Relaxed structures: Pb2CdI6

Biaxial strain was applied to Pb2CdI6 in the (0001) plane. Positive strain is tensile. The atoms and the rest of the lattice relaxed, so that the only stress is the imposed one.

Pb2CdI6 (P-31m), relaxed in LDA (CP2K):
{"group": "P-31m", "cell": {"a": 7.583, "c": 6.833}, "sites": [["Cd", "1a", 0, 0, 0], ["I", "6k", 0, 0.3149, 0.2636], ["Pb", "2c", "1/3", "2/3", 0]]}

Pb2CdI6 (P-31m), -0.75% biaxial strain in the (0001) plane, relaxed in HSE06+D3 (VASP):
{"group": "P-31m", "cell": {"a": 7.769, "c": 7.199}, "sites": [["Cd", "1a", 0, 0, 0], ["I", "6k", 0, 0.3125, 0.2501], ["Pb", "2c", "1/3", "2/3", 0]]}

Pb2CdI6 (P-31m), -0.75% biaxial strain in the (0001) plane, relaxed in rVV10 (our DFT code):
{"group": "P-31m", "cell": {"a": 7.783, "c": 6.988}, "sites": [["Cd", "1a", 0, 0, 0], ["I", "6k", 0, 0.314, 0.2668], ["Pb", "2c", "1/3", "2/3", 0]]}

Pb2CdI6 (P-31m), -0.75% biaxial strain in the (0001) plane, relaxed in r2SCAN+D3(BJ) (our DFT code):
{"group": "P-31m", "cell": {"a": 7.722, "c": 7.096}, "sites": [["Cd", "1a", 0, 0, 0], ["I", "6k", 0, 0.3128, 0.2567], ["Pb", "2c", "1/3", "2/3", 0]]}

Pb2CdI6 (P-31m), -0.75% biaxial strain in the (0001) plane, relaxed in LDA (CP2K):
{"group": "P-31m", "cell": {"a": 7.526, "c": 6.883}, "sites": [["Cd", "1a", 0, 0, 0], ["I", "6k", 0, 0.3152, 0.2643], ["Pb", "2c", "1/3", "2/3", 0]]}

Pb2CdI6 (P-31m), -1.5% biaxial strain in the (0001) plane, relaxed in HSE06+D3 (VASP):
{"group": "P-31m", "cell": {"a": 7.71, "c": 7.247}, "sites": [["Cd", "1a", 0, 0, 0], ["I", "6k", 0, 0.3126, 0.251], ["Pb", "2c", "1/3", "2/3", 0]]}

Pb2CdI6 (P-31m), -1.5% biaxial strain in the (0001) plane, relaxed in rVV10 (our DFT code):
{"group": "P-31m", "cell": {"a": 7.724, "c": 7.039}, "sites": [["Cd", "1a", 0, 0, 0], ["I", "6k", 0, 0.3142, 0.2675], ["Pb", "2c", "1/3", "2/3", 0]]}

Pb2CdI6 (P-31m), -1.5% biaxial strain in the (0001) plane, relaxed in r2SCAN+D3(BJ) (our DFT code):
{"group": "P-31m", "cell": {"a": 7.664, "c": 7.141}, "sites": [["Cd", "1a", 0, 0, 0], ["I", "6k", 0, 0.313, 0.2577], ["Pb", "2c", "1/3", "2/3", 0]]}

Pb2CdI6 (P-31m), -1.5% biaxial strain in the (0001) plane, relaxed in LDA (CP2K):
{"group": "P-31m", "cell": {"a": 7.469, "c": 6.931}, "sites": [["Cd", "1a", 0, 0, 0], ["I", "6k", 0, 0.3154, 0.265], ["Pb", "2c", "1/3", "2/3", 0]]}

Pb2CdI6 (P-31m), -2.25% biaxial strain in the (0001) plane, relaxed in HSE06+D3 (VASP):
{"group": "P-31m", "cell": {"a": 7.652, "c": 7.295}, "sites": [["Cd", "1a", 0, 0, 0], ["I", "6k", 0, 0.3128, 0.2518], ["Pb", "2c", "1/3", "2/3", 0]]}

Pb2CdI6 (P-31m), -2.25% biaxial strain in the (0001) plane, relaxed in rVV10 (our DFT code):
{"group": "P-31m", "cell": {"a": 7.665, "c": 7.089}, "sites": [["Cd", "1a", 0, 0, 0], ["I", "6k", 0, 0.3144, 0.2682], ["Pb", "2c", "1/3", "2/3", 0]]}

Pb2CdI6 (P-31m), -2.25% biaxial strain in the (0001) plane, relaxed in r2SCAN+D3(BJ) (our DFT code):
{"group": "P-31m", "cell": {"a": 7.605, "c": 7.185}, "sites": [["Cd", "1a", 0, 0, 0], ["I", "6k", 0, 0.3133, 0.2586], ["Pb", "2c", "1/3", "2/3", 0]]}

Pb2CdI6 (P-31m), -2.25% biaxial strain in the (0001) plane, relaxed in LDA (CP2K):
{"group": "P-31m", "cell": {"a": 7.412, "c": 6.978}, "sites": [["Cd", "1a", 0, 0, 0], ["I", "6k", 0, 0.3157, 0.2658], ["Pb", "2c", "1/3", "2/3", 0]]}

Pb2CdI6 (P-31m), -2.25% biaxial strain in the (0001) plane, other dimensions held, relaxed in HSE06+D3 (VASP):
{"group": "P-31m", "cell": {"a": 7.652, "c": 7.156}, "sites": [["Cd", "1a", 0, 0, 0], ["I", "6k", 0, 0.313, 0.256], ["Pb", "2c", "1/3", "2/3", 0]]}

Pb2CdI6 (P-31m), -2.25% biaxial strain in the (0001) plane, other dimensions held, relaxed in rVV10 (our DFT code):
{"group": "P-31m", "cell": {"a": 7.665, "c": 6.936}, "sites": [["Cd", "1a", 0, 0, 0], ["I", "6k", 0, 0.3149, 0.272], ["Pb", "2c", "1/3", "2/3", 0]]}

Pb2CdI6 (P-31m), -2.25% biaxial strain in the (0001) plane, other dimensions held, relaxed in r2SCAN+D3(BJ) (our DFT code):
{"group": "P-31m", "cell": {"a": 7.605, "c": 7.052}, "sites": [["Cd", "1a", 0, 0, 0], ["I", "6k", 0, 0.3135, 0.2621], ["Pb", "2c", "1/3", "2/3", 0]]}

Pb2CdI6 (P-31m), -2.25% biaxial strain in the (0001) plane, other dimensions held, relaxed in LDA (CP2K):
{"group": "P-31m", "cell": {"a": 7.412, "c": 6.832}, "sites": [["Cd", "1a", 0, 0, 0], ["I", "6k", 0, 0.3161, 0.2699], ["Pb", "2c", "1/3", "2/3", 0]]}
